Relaxed crystal structures

Cs2S2 (Immm), relaxed in r2SCAN+rVV10:
{"group": "Immm", "cell": {"a": 5.091, "b": 8.82, "c": 7.388}, "sites": [["Cs", "4g", 0, 0.2614, 0], ["S", "4i", 0, 0, 0.3572]]}

Cs2S2 (Immm), relaxed in r2SCAN:
{"group": "Immm", "cell": {"a": 5.202, "b": 8.941, "c": 7.407}, "sites": [["Cs", "4g", 0, 0.2664, 0], ["S", "4i", 0, 0, 0.3573]]}

Cs2S (Fm-3m), relaxed in r2SCAN+rVV10:
{"group": "Fm-3m", "cell": {"a": 8.071}, "sites": [["Cs", "8c", 0.25, 0.25, 0.25], ["S", "4a", 0, 0, 0]]}

Cs2SeS (Imm2), relaxed in r2SCAN+rVV10:
{"group": "Imm2", "cell": {"a": 5.205, "b": 9.101, "c": 7.492}, "sites": [["Cs", "4d", 0, 0.2662, 0], ["S", "2a", 0, 0, 0.3496], ["Se", "2a", 0, 0, 0.6506]]}

Cs2HgS2 (I4/mmm), relaxed in r2SCAN+rVV10:
{"group": "I4/mmm", "cell": {"a": 5.022, "c": 16.584}, "sites": [["Hg", "2a", 0, 0, 0], ["S", "4e", 0, 0, 0.1388], ["Cs", "4e", 0, 0, 0.3449]]}

Cs2HgS2 (C2/m), relaxed in r2SCAN+rVV10:
{"group": "I2/m", "cell": {"a": 5.009, "b": 5.041, "c": 16.527, "beta": 93.91}, "sites": [["Hg", "2a", 0, 0, 0], ["S", "4i", 0.956, 0, 0.1377], ["Cs", "4i", 0.0339, 0, 0.3452]]}

Cs2PtS2 (Immm), relaxed in r2SCAN:
{"group": "Immm", "cell": {"a": 3.702, "b": 10.471, "c": 7.536}, "sites": [["Pt", "2a", 0, 0, 0], ["S", "4j", 0.5, 0, 0.2007], ["Cs", "4h", 0, 0.1913, 0.5]]}

Cs2S2 (Pbam), relaxed in r2SCAN+rVV10:
{"group": "Pbam", "cell": {"a": 5.726, "b": 10.672, "c": 4.41}, "sites": [["Cs", "4h", 0.1717, 0.359, 0.5], ["S", "4g", 0.1146, 0.0786, 0]]}

CsAgS (Cmcm), relaxed in r2SCAN+rVV10:
{"group": "Cmcm", "cell": {"a": 6.954, "b": 8.65, "c": 6.395}, "sites": [["Cs", "4c", 0, 0.624, 0.25], ["Ag", "4a", 0, 0, 0], ["S", "4c", 0, 0.2012, 0.25]]}

Cs3SbS4 (I-43m), relaxed in r2SCAN:
{"group": "I-43m", "cell": {"a": 8.464}, "sites": [["Sb", "2a", 0, 0, 0], ["Cs", "6b", 0, 0.5, 0.5], ["S", "8c", 0.1609, 0.1609, 0.1609]]}

Cs3SbS4 (R3m), relaxed in r2SCAN+rVV10:
{"group": "R3m", "cell": {"a": 10.619, "c": 8.509}, "sites": [["Sb", "3a", 0, 0, 0], ["S", "3a", 0, 0, 0.2798], ["S", "9b", 0.1191, 0.8809, 0.9013], ["Cs", "9b", 0.1903, 0.8097, 0.2687]]}

Cs2NaAuS2 (C2/m), relaxed in r2SCAN:
{"group": "C2/m", "cell": {"a": 8.81, "b": 7.054, "c": 6.573, "beta": 95.12}, "sites": [["Au", "2a", 0, 0, 0], ["Na", "2c", 0, 0, 0.5], ["S", "4i", 0.211, 0, 0.2412], ["Cs", "4i", 0.6293, 0, 0.2388]]}

Cs2S2 (P63/mmc), relaxed in r2SCAN+rVV10:
{"group": "P6_3/mmc", "cell": {"a": 5.702, "c": 10.039}, "sites": [["Cs", "2a", 0, 0, 0], ["Cs", "2c", "1/3", "2/3", 0.25], ["S", "4f", "1/3", "2/3", 0.6442]]}

CsAuS (Cmcm), relaxed in r2SCAN:
{"group": "Cmcm", "cell": {"a": 7.041, "b": 8.505, "c": 6.807}, "sites": [["Cs", "4c", 0, 0.6253, 0.25], ["Au", "4a", 0, 0, 0], ["S", "4c", 0, 0.1855, 0.25]]}
